Relaxed surfaces of Pb5Ti5O14 (P1)

Miller indices refer to the conventional cell with roughly a = 6.2 Å, b = 7.3 Å, c = 8.5 Å, alpha = 78.0°, beta = 73.2°, gamma = 79.5°. A slab's termination, or an adsorbate's site, needn't be the most stable one. Unless it was free, the lattice is the bulk crystal's, which may come from another functional.

A (010) slab (28 O, 10 Pb and 10 Ti atoms), relaxed in RPBE with the first 36 atoms held:
48
Lattice="6.464 0 0 -2.3883 8.1787 0 0 0 28.7093" pbc="T T F"
Pb 1.497 2.511 5.918
O 3.038 0.867 6.372
O 6.056 1.366 6.492
Pb -1.479 6.94 6.796
Ti 4.59 0.616 7.256
O 1.441 4.265 7.544
O 4.341 4.85 7.552
O 2.756 7.036 7.666
Ti 2.721 5.091 8.453
O 4.404 1.352 8.973
Pb -0.774 3.522 9.073
O 1.315 1.424 9.172
O 3.291 3.683 9.67
Ti 2.713 1.819 10.111
O 2.053 6.019 10.262
O -1.037 6.052 10.542
Pb 3.367 8.111 10.561
O 3.195 0.166 11.17
Ti 0.495 6.416 11.295
O 1.986 2.561 11.793
O 5.49 2.653 11.852
Pb 3.374 4.578 12.029
O 0.847 4.944 12.536
Ti 0.36 3.013 12.89
O 3.117 7.266 13.319
Pb 3.214 0.926 13.491
O 0.839 1.349 13.959
Ti -2.17 7.755 14.511
O -0.426 3.701 14.607
Pb 0.843 6.046 14.709
O 3.085 3.791 14.786
O -1.509 6.123 15.37
Ti 4.464 4.183 15.73
O 5.978 0.232 16.172
Pb 0.866 2.458 16.292
O 2.955 0.36 16.392
O 4.962 2.654 16.947
Ti 4.319 0.709 17.406
O 3.568 4.992 17.389
O 0.355 5.079 17.64
Pb -1.546 7.015 17.7
Ti 1.982 5.393 18.339
O 2.276 7.253 18.39
O 3.577 1.61 19.01
Pb 5.258 3.468 19.147
O 0.408 1.797 19.164
Ti 2.024 2.502 19.509
O 2.091 4.326 19.887

A (010) slab (28 O, 10 Pb and 10 Ti atoms), relaxed in RPBE with the first 36 atoms held:
48
Lattice="6.464 0 0 -2.3883 8.1787 0 0 0 28.7093" pbc="T T F"
O 2.084 4.311 6.321
Ti 2.019 2.489 6.706
O 0.405 1.79 7.089
Pb 5.246 3.461 7.093
O 3.578 1.603 7.203
O 2.28 7.235 7.828
Ti 1.98 5.375 7.871
Pb -1.564 7.019 8.508
O 0.357 5.049 8.576
Ti 4.319 0.703 8.811
O 3.58 4.976 8.809
O 4.931 2.62 9.32
O 2.955 0.36 9.818
Pb 0.866 2.458 9.917
O 5.978 0.232 10.037
Ti 4.464 4.183 10.479
O -1.509 6.123 10.84
O 3.085 3.791 11.424
Pb 0.843 6.046 11.5
O -0.426 3.701 11.603
Ti -2.17 7.755 11.698
O 0.839 1.349 12.251
Pb 3.214 0.926 12.719
O 3.117 7.266 12.89
Ti 0.36 3.013 13.319
O 0.847 4.944 13.673
Pb 3.374 4.578 14.18
O 1.986 2.561 14.417
O 5.49 2.653 14.357
Ti 0.495 6.416 14.914
O 3.195 0.166 15.039
Pb 3.367 8.111 15.649
O -1.037 6.052 15.668
O 2.053 6.019 15.948
Ti 2.713 1.819 16.099
O 3.291 3.683 16.539
O 1.31 1.393 16.964
Pb -0.79 3.674 17.065
O 4.417 1.366 17.23
Ti 2.705 5.104 17.755
O 4.34 4.909 18.626
O 2.692 7.041 18.56
O 1.438 4.254 18.662
Ti 4.571 0.639 18.94
Pb -1.544 7.017 19.47
O 6.077 1.298 19.738
O 3.019 0.923 19.823
Pb 1.469 2.532 20.308

A (010) slab with C added as an adsorbate (1 C, 28 O, 10 Pb and 10 Ti atoms), relaxed in RPBE with the first 36 atoms held:
49
Lattice="6.464 0 0 -2.3883 8.1787 0 0 0 28.7093" pbc="T T F"
Pb 1.497 2.511 5.918
O 3.038 0.867 6.372
O 6.056 1.366 6.492
Pb -1.479 6.94 6.796
Ti 4.59 0.616 7.256
O 1.441 4.265 7.544
O 4.341 4.85 7.552
O 2.756 7.036 7.666
Ti 2.721 5.091 8.453
O 4.404 1.352 8.973
Pb -0.774 3.522 9.073
O 1.315 1.424 9.172
O 3.291 3.683 9.67
Ti 2.713 1.819 10.111
O 2.053 6.019 10.262
O -1.037 6.052 10.542
Pb 3.367 8.111 10.561
O 3.195 0.166 11.17
Ti 0.495 6.416 11.295
O 1.986 2.561 11.793
O 5.49 2.653 11.852
Pb 3.374 4.578 12.029
O 0.847 4.944 12.536
Ti 0.36 3.013 12.89
O 3.117 7.266 13.319
Pb 3.214 0.926 13.491
O 0.839 1.349 13.959
Ti -2.17 7.755 14.511
O -0.426 3.701 14.607
Pb 0.843 6.046 14.709
O 3.085 3.791 14.786
O -1.509 6.123 15.37
Ti 4.464 4.183 15.73
O 5.978 0.232 16.172
Pb 0.866 2.458 16.292
O 2.955 0.36 16.392
O 4.969 2.63 16.896
Ti 4.332 0.731 17.388
O 3.514 4.825 17.379
O 0.564 4.817 17.553
Pb -1.648 7.486 18.076
Ti 2.083 5.348 18.343
O 2.32 7.24 18.366
O 3.594 1.611 18.984
C 0.479 1.577 19.113
Pb -1.015 3.533 19.079
Ti 2.172 2.378 19.831
O 2.122 4.25 19.893
O 0.78 1.284 20.47

A (010) slab with C added as an adsorbate (1 C, 28 O, 10 Pb and 10 Ti atoms), relaxed in RPBE with the first 36 atoms held:
49
Lattice="6.464 0 0 -2.3883 8.1787 0 0 0 28.7093" pbc="T T F"
Pb 1.497 2.511 5.918
O 3.038 0.867 6.372
O 6.056 1.366 6.492
Pb -1.479 6.94 6.796
Ti 4.59 0.616 7.256
O 1.441 4.265 7.544
O 4.341 4.85 7.552
O 2.756 7.036 7.666
Ti 2.721 5.091 8.453
O 4.404 1.352 8.973
Pb -0.774 3.522 9.073
O 1.315 1.424 9.172
O 3.291 3.683 9.67
Ti 2.713 1.819 10.111
O 2.053 6.019 10.262
O -1.037 6.052 10.542
Pb 3.367 8.111 10.561
O 3.195 0.166 11.17
Ti 0.495 6.416 11.295
O 1.986 2.561 11.793
O 5.49 2.653 11.852
Pb 3.374 4.578 12.029
O 0.847 4.944 12.536
Ti 0.36 3.013 12.89
O 3.117 7.266 13.319
Pb 3.214 0.926 13.491
O 0.839 1.349 13.959
Ti -2.17 7.755 14.511
O -0.426 3.701 14.607
Pb 0.843 6.046 14.709
O 3.085 3.791 14.786
O -1.509 6.123 15.37
Ti 4.464 4.183 15.73
O 5.978 0.232 16.172
Pb 0.866 2.458 16.292
O 2.955 0.36 16.392
O 4.97 2.621 16.917
Ti 4.316 0.72 17.406
O 3.65 4.945 17.407
O 0.448 4.9 17.657
Pb -1.608 7.044 17.714
Ti 2.056 5.38 18.436
O 2.34 7.255 18.363
O 3.579 1.58 18.991
O 0.55 1.831 19.09
Pb 5.367 3.62 19.08
Ti 2.105 2.341 19.801
C 2.187 4.386 20.137
O 2.237 3.661 21.24

A (010) slab (28 O, 10 Pb and 10 Ti atoms), relaxed in RPBE with the first 36 atoms held:
48
Lattice="6.464 0 0 -2.3883 8.1787 0 0 0 28.7093" pbc="T T F"
Pb 1.497 2.511 5.918
O 3.038 0.867 6.372
O 6.056 1.366 6.492
Pb -1.479 6.94 6.796
Ti 4.59 0.616 7.256
O 1.441 4.265 7.544
O 4.341 4.85 7.552
O 2.756 7.036 7.666
Ti 2.721 5.091 8.453
O 4.404 1.352 8.973
Pb -0.774 3.522 9.073
O 1.315 1.424 9.172
O 3.291 3.683 9.67
Ti 2.713 1.819 10.111
O 2.053 6.019 10.262
O -1.037 6.052 10.542
Pb 3.367 8.111 10.561
O 3.195 0.166 11.17
Ti 0.495 6.416 11.295
O 1.986 2.561 11.793
O 5.49 2.653 11.852
Pb 3.374 4.578 12.029
O 0.847 4.944 12.536
Ti 0.36 3.013 12.89
O 3.117 7.266 13.319
Pb 3.214 0.926 13.491
O 0.839 1.349 13.959
Ti -2.17 7.755 14.511
O -0.426 3.701 14.607
Pb 0.843 6.046 14.709
O 3.085 3.791 14.786
O -1.509 6.123 15.37
Ti 4.464 4.183 15.73
O 5.978 0.232 16.172
Pb 0.866 2.458 16.292
O 2.955 0.36 16.392
O 4.967 2.645 16.891
Ti 4.321 0.774 17.387
O 3.551 5.027 17.356
O 0.43 5.257 17.564
Pb -1.425 6.952 17.697
Ti 2.042 5.54 18.322
O 2.346 7.358 18.435
O 3.594 1.653 18.976
Pb -0.838 3.261 19.394
Ti 2.143 2.592 19.735
O 2.099 4.448 19.849
O 0.78 1.845 20.519

A (02-1) slab (42 O, 15 Pb and 15 Ti atoms), relaxed in RPBE with the first 32 atoms held:
72
Lattice="6.464 0 0 0.0478 18.8575 0 0 0 24.2113" pbc="T T F"
O 0.414 5.5 10.486
O 0.37 12.998 10.481
O 0.346 1.72 10.576
O 0.31 9.193 10.599
O 3.85 1.782 10.667
O 3.882 13.012 10.681
O 3.914 16.783 10.657
O 3.788 5.423 10.757
O 3.751 9.228 10.851
Pb 1.639 15.125 11.473
Pb 1.622 18.417 11.519
Pb 1.734 3.492 11.567
Ti 5.319 5.471 11.592
Pb 1.727 7.319 11.563
Pb 1.662 11.204 11.562
Ti 5.261 13.012 11.704
Ti 5.184 1.717 11.763
Ti 5.15 9.234 11.869
Ti 5.09 16.779 11.945
O 5.752 14.943 12.113
O 5.711 18.628 12.113
O 5.671 3.636 12.175
O 5.631 7.3 12.215
O 5.727 11.124 12.176
O 4.398 1.696 13.612
O 4.49 13.056 13.617
O 4.422 9.275 13.707
O 4.386 16.749 13.73
O 1.446 1.71 13.812
O 1.478 5.481 13.788
O 1.462 9.338 13.798
O 1.399 12.979 13.888
O 2.674 16.827 7.204
O 2.753 5.406 7.446
O 6.174 5.564 7.616
O 2.69 13.108 7.593
O 6.052 17.008 7.634
O 6.035 1.57 7.731
O 6.053 12.914 7.688
O 5.857 9.19 7.849
Pb 3.828 3.36 8.01
Pb 4.303 18.577 8
Pb 3.9 15.052 8.136
Pb 4.324 6.94 8.228
Pb 4.199 11.487 8.254
Ti 1.216 16.884 8.33
Ti 1.198 5.521 8.517
Ti 1.077 12.96 8.599
Ti 0.92 1.653 8.788
Ti 0.819 9.216 8.814
O 1.653 7.474 8.873
O 1.577 11.001 8.89
O 1.625 3.474 8.955
O 1.627 18.661 9.049
O 1.498 15.089 9.079
O 1.277 16.814 14.121
Pb 6.147 0.079 14.547
Pb 5.841 11.076 14.586
Pb 6.052 14.887 14.559
Ti 2.959 13.04 14.749
Ti 2.936 1.7 14.77
Ti 2.895 9.26 14.799
Pb 5.646 3.871 14.878
Pb 5.756 7.015 14.863
Ti 2.903 16.81 14.895
O 3.086 3.501 15.449
Ti 2.281 5.482 15.352
O 3.171 11.202 15.422
O 3.058 14.878 15.438
O 3.016 7.468 15.453
O 3.052 18.686 15.467
O 0.868 5.472 16.376

A (02-1) slab (42 O, 15 Pb and 15 Ti atoms), relaxed in RPBE with the first 47 atoms held:
72
Lattice="6.464 0 0 0.0478 18.8575 0 0 0 24.2113" pbc="T T F"
O 2.674 16.827 5.954
O 2.753 5.406 6.196
O 2.69 13.108 6.343
O 6.174 5.564 6.366
O 6.053 12.914 6.438
O 6.052 17.008 6.384
O 6.035 1.57 6.481
O 5.857 9.19 6.599
Pb 3.828 3.36 6.76
Pb 4.303 18.577 6.75
Pb 3.9 15.052 6.886
Pb 4.324 6.94 6.978
Pb 4.199 11.487 7.004
Ti 1.216 16.884 7.08
Ti 1.198 5.521 7.267
Ti 1.077 12.96 7.349
Ti 0.92 1.653 7.538
O 1.653 7.474 7.623
Ti 0.819 9.216 7.564
O 1.577 11.001 7.64
O 1.625 3.474 7.705
O 1.498 15.089 7.829
O 1.627 18.661 7.799
O 0.414 5.5 9.236
O 0.37 12.998 9.231
O 0.346 1.72 9.326
O 0.31 9.193 9.349
O 3.85 1.782 9.417
O 3.882 13.012 9.431
O 3.914 16.783 9.407
O 3.788 5.423 9.507
O 3.751 9.228 9.601
Pb 1.639 15.125 10.223
Pb 1.734 3.492 10.317
Ti 5.319 5.471 10.342
Pb 1.727 7.319 10.313
Pb 1.662 11.204 10.312
Pb 1.622 18.417 10.269
Ti 5.184 1.717 10.513
Ti 5.261 13.012 10.454
Ti 5.15 9.234 10.619
Ti 5.09 16.779 10.695
O 5.671 3.636 10.925
O 5.727 11.124 10.926
O 5.752 14.943 10.863
O 5.711 18.628 10.863
O 5.631 7.3 10.965
O 1.749 5.486 12.132
O 4.239 1.564 12.313
O 4.299 9.392 12.415
O 4.357 13.054 12.381
O 4.272 16.751 12.457
O 1.242 1.486 12.635
O 1.324 9.533 12.555
O 1.238 13.014 12.713
O 1.198 16.79 12.892
Pb 5.973 11.081 13.328
Pb 5.984 14.828 13.325
Pb 6.018 18.826 13.326
Ti 2.797 1.6 13.489
Ti 2.808 9.367 13.515
Ti 2.867 13.045 13.524
Pb 5.435 3.849 13.553
Pb 5.45 7.062 13.586
Ti 2.823 16.778 13.654
Ti 2.248 5.48 13.813
O 2.944 3.465 14.055
O 2.924 7.495 14.068
O 2.989 11.22 14.221
O 2.972 14.877 14.224
O 2.995 18.64 14.266
O 0.724 5.467 14.692

A (02-1) slab (42 O, 15 Pb and 15 Ti atoms), relaxed in RPBE with the first 41 atoms held:
72
Lattice="6.464 0 0 0.0478 18.8575 0 0 0 24.2113" pbc="T T F"
O 0.868 5.472 6.586
O 3.086 3.501 7.512
O 3.016 7.468 7.508
O 3.171 11.202 7.539
O 3.058 14.878 7.524
O 3.052 18.686 7.494
Ti 2.281 5.482 7.61
Pb 5.646 3.871 8.084
Pb 5.756 7.015 8.098
Ti 2.903 16.81 8.067
Ti 2.936 1.7 8.192
Ti 2.895 9.26 8.162
Ti 2.959 13.04 8.212
Pb 6.147 0.079 8.415
Pb 5.841 11.076 8.375
Pb 6.052 14.887 8.402
O 1.277 16.814 8.84
O 1.446 1.71 9.149
O 1.399 12.979 9.073
O 1.478 5.481 9.173
O 1.462 9.338 9.164
O 4.386 16.749 9.231
O 4.398 1.696 9.349
O 4.422 9.275 9.254
O 4.49 13.056 9.344
O 5.631 7.3 10.746
O 5.671 3.636 10.786
O 5.727 11.124 10.785
O 5.752 14.943 10.848
O 5.711 18.628 10.848
Ti 5.09 16.779 11.016
Ti 5.15 9.234 11.092
Ti 5.184 1.717 11.199
Ti 5.261 13.012 11.258
Pb 1.734 3.492 11.395
Ti 5.319 5.471 11.369
Pb 1.727 7.319 11.398
Pb 1.662 11.204 11.399
Pb 1.622 18.417 11.442
Pb 1.639 15.125 11.488
O 3.751 9.228 12.11
O 0.328 9.198 12.213
O 0.349 1.698 12.269
O 3.875 1.794 12.302
O 3.913 16.753 12.276
O 0.444 5.492 12.427
O 3.902 5.586 12.39
O 3.978 12.859 12.409
O 0.399 13.001 12.37
O 1.581 3.455 13.945
O 1.457 15.059 13.869
O 1.577 18.659 13.884
O 1.592 7.478 14.038
Ti 0.781 9.228 14.048
O 1.538 11.007 13.987
Ti 0.864 1.646 14.116
Ti 1.053 12.987 14.324
Ti 1.14 5.514 14.413
Pb 4.158 11.482 14.637
Ti 1.146 16.867 14.593
Pb 4.237 6.91 14.683
Pb 3.859 15.043 14.899
Pb 4.185 18.588 14.911
Pb 3.756 3.316 14.982
O 5.809 9.228 14.977
O 5.956 1.581 15.137
O 6.013 12.94 15.201
O 6.105 5.534 15.287
O 5.988 16.989 15.278
O 2.618 13.092 15.373
O 2.661 5.391 15.502
O 2.589 16.826 15.743

A (02-1) slab with C added as an adsorbate (1 C, 42 O, 15 Pb and 15 Ti atoms), relaxed in RPBE with the first 47 atoms held:
73
Lattice="6.464 0 0 0.0478 18.8575 0 0 0 24.2113" pbc="T T F"
O 2.674 16.827 5.954
O 2.753 5.406 6.196
O 2.69 13.108 6.343
O 6.174 5.564 6.366
O 6.053 12.914 6.438
O 6.052 17.008 6.384
O 6.035 1.57 6.481
O 5.857 9.19 6.599
Pb 3.828 3.36 6.76
Pb 4.303 18.577 6.75
Pb 3.9 15.052 6.886
Pb 4.324 6.94 6.978
Pb 4.199 11.487 7.004
Ti 1.216 16.884 7.08
Ti 1.198 5.521 7.267
Ti 1.077 12.96 7.349
Ti 0.92 1.653 7.538
O 1.653 7.474 7.623
Ti 0.819 9.216 7.564
O 1.577 11.001 7.64
O 1.625 3.474 7.705
O 1.498 15.089 7.829
O 1.627 18.661 7.799
O 0.414 5.5 9.236
O 0.37 12.998 9.231
O 0.346 1.72 9.326
O 0.31 9.193 9.349
O 3.85 1.782 9.417
O 3.882 13.012 9.431
O 3.914 16.783 9.407
O 3.788 5.423 9.507
O 3.751 9.228 9.601
Pb 1.639 15.125 10.223
Pb 1.734 3.492 10.317
Ti 5.319 5.471 10.342
Pb 1.727 7.319 10.313
Pb 1.662 11.204 10.312
Pb 1.622 18.417 10.269
Ti 5.184 1.717 10.513
Ti 5.261 13.012 10.454
Ti 5.15 9.234 10.619
Ti 5.09 16.779 10.695
O 5.671 3.636 10.925
O 5.727 11.124 10.926
O 5.752 14.943 10.863
O 5.711 18.628 10.863
O 5.631 7.3 10.965
O 1.681 5.472 12.13
O 4.209 1.671 12.248
O 4.092 16.962 12.311
O 4.331 9.278 12.395
O 4.379 12.787 12.416
O 1.378 9.378 12.523
O 1.217 1.638 12.559
O 1.42 12.649 12.812
O 1.046 17.232 12.859
Pb 6.101 11.086 13.318
Pb 5.945 0.126 13.363
Ti 2.776 1.764 13.437
Pb 5.517 3.87 13.518
Pb 5.579 7.029 13.54
Ti 2.855 9.151 13.489
Ti 3.026 12.562 13.623
Ti 2.792 17.135 13.633
Ti 2.241 5.451 13.812
Pb 0.394 15.299 13.946
O 2.974 3.586 14.064
O 2.981 7.337 14.083
O 2.961 0.129 14.333
O 3.091 10.837 14.389
C 2.775 15.336 14.469
O 0.725 5.442 14.72
O 3.142 14.117 14.809

A (02-1) slab with C added as an adsorbate (1 C, 42 O, 15 Pb and 15 Ti atoms), relaxed in RPBE with the first 47 atoms held:
73
Lattice="6.464 0 0 0.0478 18.8575 0 0 0 24.2113" pbc="T T F"
O 2.674 16.827 5.954
O 2.753 5.406 6.196
O 2.69 13.108 6.343
O 6.174 5.564 6.366
O 6.053 12.914 6.438
O 6.052 17.008 6.384
O 6.035 1.57 6.481
O 5.857 9.19 6.599
Pb 3.828 3.36 6.76
Pb 4.303 18.577 6.75
Pb 3.9 15.052 6.886
Pb 4.324 6.94 6.978
Pb 4.199 11.487 7.004
Ti 1.216 16.884 7.08
Ti 1.198 5.521 7.267
Ti 1.077 12.96 7.349
Ti 0.92 1.653 7.538
O 1.653 7.474 7.623
Ti 0.819 9.216 7.564
O 1.577 11.001 7.64
O 1.625 3.474 7.705
O 1.498 15.089 7.829
O 1.627 18.661 7.799
O 0.414 5.5 9.236
O 0.37 12.998 9.231
O 0.346 1.72 9.326
O 0.31 9.193 9.349
O 3.85 1.782 9.417
O 3.882 13.012 9.431
O 3.914 16.783 9.407
O 3.788 5.423 9.507
O 3.751 9.228 9.601
Pb 1.639 15.125 10.223
Pb 1.734 3.492 10.317
Ti 5.319 5.471 10.342
Pb 1.727 7.319 10.313
Pb 1.662 11.204 10.312
Pb 1.622 18.417 10.269
Ti 5.184 1.717 10.513
Ti 5.261 13.012 10.454
Ti 5.15 9.234 10.619
Ti 5.09 16.779 10.695
O 5.671 3.636 10.925
O 5.727 11.124 10.926
O 5.752 14.943 10.863
O 5.711 18.628 10.863
O 5.631 7.3 10.965
O 1.678 5.464 12.135
O 4.25 1.647 12.274
O 4.298 9.302 12.39
O 1.265 1.628 12.547
O 1.334 9.329 12.519
O 4.337 16.932 12.452
O 4.347 12.933 12.572
O 1.368 12.514 12.667
O 1.242 17.143 12.828
Pb 6.114 0.046 13.345
Pb 6.093 11.007 13.33
Ti 2.818 1.744 13.45
Pb 5.529 3.853 13.516
Pb 5.584 7.01 13.545
Ti 2.82 9.126 13.481
Ti 2.862 12.541 13.648
Pb 5.328 15.124 13.658
Ti 2.813 17.1 13.716
Ti 2.245 5.434 13.814
O 2.994 3.581 14.066
O 2.975 7.33 14.08
O 2.929 0.12 14.371
O 2.976 10.821 14.392
C 2.975 15.31 14.554
O 0.731 5.438 14.726
O 2.707 14.058 14.877

A (02-1) slab (42 O, 15 Pb and 15 Ti atoms), relaxed in RPBE with the first 47 atoms held:
72
Lattice="6.464 0 0 0.0478 18.8575 0 0 0 24.2113" pbc="T T F"
O 2.674 16.827 5.954
O 2.753 5.406 6.196
O 2.69 13.108 6.343
O 6.174 5.564 6.366
O 6.053 12.914 6.438
O 6.052 17.008 6.384
O 6.035 1.57 6.481
O 5.857 9.19 6.599
Pb 3.828 3.36 6.76
Pb 4.303 18.577 6.75
Pb 3.9 15.052 6.886
Pb 4.324 6.94 6.978
Pb 4.199 11.487 7.004
Ti 1.216 16.884 7.08
Ti 1.198 5.521 7.267
Ti 1.077 12.96 7.349
Ti 0.92 1.653 7.538
O 1.653 7.474 7.623
Ti 0.819 9.216 7.564
O 1.577 11.001 7.64
O 1.625 3.474 7.705
O 1.498 15.089 7.829
O 1.627 18.661 7.799
O 0.414 5.5 9.236
O 0.37 12.998 9.231
O 0.346 1.72 9.326
O 0.31 9.193 9.349
O 3.85 1.782 9.417
O 3.882 13.012 9.431
O 3.914 16.783 9.407
O 3.788 5.423 9.507
O 3.751 9.228 9.601
Pb 1.639 15.125 10.223
Pb 1.734 3.492 10.317
Ti 5.319 5.471 10.342
Pb 1.727 7.319 10.313
Pb 1.662 11.204 10.312
Pb 1.622 18.417 10.269
Ti 5.184 1.717 10.513
Ti 5.261 13.012 10.454
Ti 5.15 9.234 10.619
Ti 5.09 16.779 10.695
O 5.671 3.636 10.925
O 5.727 11.124 10.926
O 5.752 14.943 10.863
O 5.711 18.628 10.863
O 5.631 7.3 10.965
O 4.136 1.789 12.197
O 1.643 5.498 12.151
O 4.068 16.94 12.304
O 4.35 9.259 12.387
O 1.381 9.364 12.428
O 4.345 12.747 12.434
O 1.175 1.965 12.574
O 1.292 12.832 13.188
Pb 5.973 11.109 13.327
Pb 0.068 18.798 13.277
Ti 2.79 1.995 13.398
Ti 2.831 9.109 13.434
Pb 5.645 3.814 13.487
Pb 5.619 7.014 13.51
Ti 2.843 17.556 13.542
Ti 3.02 12.478 13.731
Ti 2.233 5.509 13.832
O 3.065 3.729 14.103
O 2.99 7.319 14.087
O 2.823 0.377 14.367
O 3.065 10.688 14.395
O 1.901 16.368 14.441
O 0.723 5.459 14.754
O 3.177 13.562 15.143
Pb 1.119 14.414 15.139

A (122) slab (56 O, 20 Pb and 20 Ti atoms), relaxed in r2SCAN+U with the first 37 atoms held:
96
Lattice="9.8164 0 0 -3.9969 11.7814 0 0 0 26.3243" pbc="T T F"
Pb 2.337 3.469 11.242
Pb 1.882 10.519 11.342
Pb 8.9 1.281 11.361
Ti 5.609 2.061 11.414
Ti -0.818 4.622 11.433
Pb 5.41 5.809 11.352
Ti 2.242 6.918 11.43
Ti 5.315 9.23 11.424
Ti -1.426 11.579 11.412
O 4.357 0.665 11.709
O 0.857 5.492 11.702
O 3.974 7.792 11.729
O -2.749 10.136 11.69
O 6.934 0.36 13.221
O 2.126 0.481 13.2
O 5.242 2.834 13.159
O 0.45 2.891 13.215
O 3.459 5.134 13.197
O -1.469 5.172 13.165
O 6.578 7.534 13.216
O 1.7 7.598 13.206
O -0.038 9.929 13.229
O 4.784 9.922 13.202
Pb 7.536 3.027 13.958
Pb -2.691 10.121 14.146
Pb 0.85 5.389 14.247
Pb 4.379 0.68 14.257
Ti 1.211 1.788 14.335
Ti 4.283 4.101 14.329
Ti 7.359 6.45 14.317
Pb 3.872 7.933 14.265
Ti 0.581 8.713 14.318
Ti 3.971 11.274 14.338
O 9.642 0.363 14.607
O 2.942 2.663 14.634
O 6.036 5.007 14.595
O -0.671 7.317 14.614
Pb 3.221 9.358 6.939
Pb 3.369 1.897 6.961
O 1.158 1.575 7.232
O 4.136 11.335 7.201
O 5.239 8.615 7.435
O -0.391 4.048 7.636
O 2.364 6.338 7.619
O 0.073 8.805 7.617
O -0.626 11.624 7.551
O 6.168 1.746 7.665
O 7.539 6.675 7.69
Pb -3.568 11.326 8.113
Pb 7.174 4.262 8.179
Pb 0.129 6.71 8.327
Ti 6.058 7.352 8.366
Ti 7.134 0.592 8.458
Ti 0.458 2.778 8.457
Ti 3.272 5.218 8.544
O 5.077 5.749 8.467
Ti 0.193 10.339 8.459
O 2.379 3.547 8.645
O 1.99 10.722 8.714
O 8.909 1.409 8.938
O 6.3 7.96 10.179
O -0.502 10.254 10.239
O 7.857 5.31 10.301
O 3.124 5.618 10.339
O 1.768 0.874 10.364
O 6.738 0.926 10.415
O 0.106 3.323 10.388
O 5.051 3.336 10.402
O 1.361 7.947 10.375
O 4.539 10.328 10.393
Pb -1.332 8.256 11.223
O 3.052 11.771 15.943
O 3.6 4.824 16.02
O 6.892 7.25 16.027
O 0.303 9.671 15.999
O 2.317 0.124 16.132
O 0.56 2.432 16.081
O 5.371 9.774 16.109
O 5.291 2.566 16.377
O 2.232 7.057 16.885
Pb 2.594 9.451 16.866
Ti -0.83 3.356 17.021
Pb 6.46 4.8 17.013
Pb 0.042 0.187 17.068
Ti 6.208 1.18 17.099
Pb 2.978 2.894 17.1
Ti 6.276 8.561 17.107
Ti -0.686 10.763 17.104
Ti 3.783 6.147 17.428
O 4.71 0.09 17.733
O 7.78 1.989 17.684
O -2.115 9.682 17.782
O 4.894 7.661 17.914
O 0.102 4.429 18.072
Pb 1.033 6.274 18.73
O 3.075 5.284 18.793

A (122) slab (56 O, 20 Pb and 20 Ti atoms), relaxed in r2SCAN+U with the first 38 atoms held:
96
Lattice="9.8164 0 0 -3.9969 11.7814 0 0 0 27.2687" pbc="T T F"
Pb 4.379 0.68 11.315
Pb 0.85 5.389 11.305
Pb 3.872 7.933 11.323
Ti 1.211 1.788 11.393
Ti 4.283 4.101 11.387
Ti 7.359 6.45 11.375
Ti 0.581 8.713 11.377
Ti 3.971 11.274 11.396
O 9.642 0.363 11.665
O 2.942 2.663 11.692
O 6.036 5.007 11.653
O -0.671 7.317 11.672
O 7.316 0.042 13.128
O 0.214 9.486 13.122
O 2.428 0.005 13.159
O 5.547 2.405 13.179
O 0.669 2.468 13.169
O -1.069 4.8 13.192
O 3.753 4.793 13.165
O 1.906 7.012 13.184
O 6.914 7.133 13.163
O 5.238 9.543 13.178
Pb 2.508 9.679 13.921
Pb 6.094 4.992 14.109
Pb 9.636 0.26 14.21
Pb 2.841 2.804 14.228
Pb -0.649 7.332 14.22
Ti 6.328 1.321 14.28
Ti -0.451 3.584 14.281
Ti 2.94 6.144 14.3
Ti 5.999 8.441 14.298
Ti -0.745 10.753 14.292
O 8.114 2.188 14.577
O 4.614 7.015 14.569
O -2.086 9.315 14.596
O 1.008 11.659 14.558
O -0.817 4.356 16.027
O 2.288 6.694 16.032
Pb 5.454 5.985 6.848
O 1.256 1.038 7.498
O 4.826 3.993 7.534
O 1.611 8.659 7.517
O -0.905 3.79 7.65
O 7.476 6.261 7.606
O 4.38 10.527 7.6
O 6.559 1.668 7.759
Pb 2.131 11.094 8.085
O 3.97 0.819 8.293
Pb 9.014 1.73 8.305
Ti 5.063 2.421 8.304
Ti -0.958 5.397 8.326
O 4.203 7.705 8.321
Ti 2.235 0.037 8.443
O 0.807 6.084 8.429
Ti 2.167 7.385 8.43
Ti 5.22 9.378 8.532
O -2.798 10.136 8.651
O 2.081 0.502 10.24
O 5.249 2.81 10.177
O -1.48 5.187 10.192
O 1.848 7.866 10.246
O 6.825 0.21 10.299
O 4.671 9.859 10.259
O 0.339 2.873 10.378
O 6.585 7.616 10.41
O -0.107 9.958 10.395
O 3.391 5.2 10.458
Pb 7.474 3.16 11.09
Pb -2.553 9.975 11.05
O 5.755 1.966 16.027
O 0.586 9.268 15.973
O -1.156 11.63 16.029
O 4.137 4.513 16.092
O 5.512 9.061 16.167
O 3.695 11.496 16.173
O 7.062 6.56 16.573
O 0.598 1.478 16.921
Pb 1.557 4.223 16.851
Pb 1.109 11.41 16.874
Ti 4.857 3.161 17.044
Ti 1.506 8.11 16.983
Pb 4.778 6.742 17.09
Ti 4.352 10.117 17.196
Ti 7.773 5.012 17.313
Ti 2.19 0.804 17.453
Pb -2.033 8.777 17.477
Pb 8.322 1.487 17.572
O 2.948 9.053 17.696
O 3.537 2.11 17.844
O 6.244 4.051 17.844
O 0.318 7.692 18.238
O 4.797 11.217 18.583
O -1.955 11.357 18.711
O -1.225 5.267 18.813
Pb 0.724 5.944 19.579
Pb 6.323 10.292 19.983
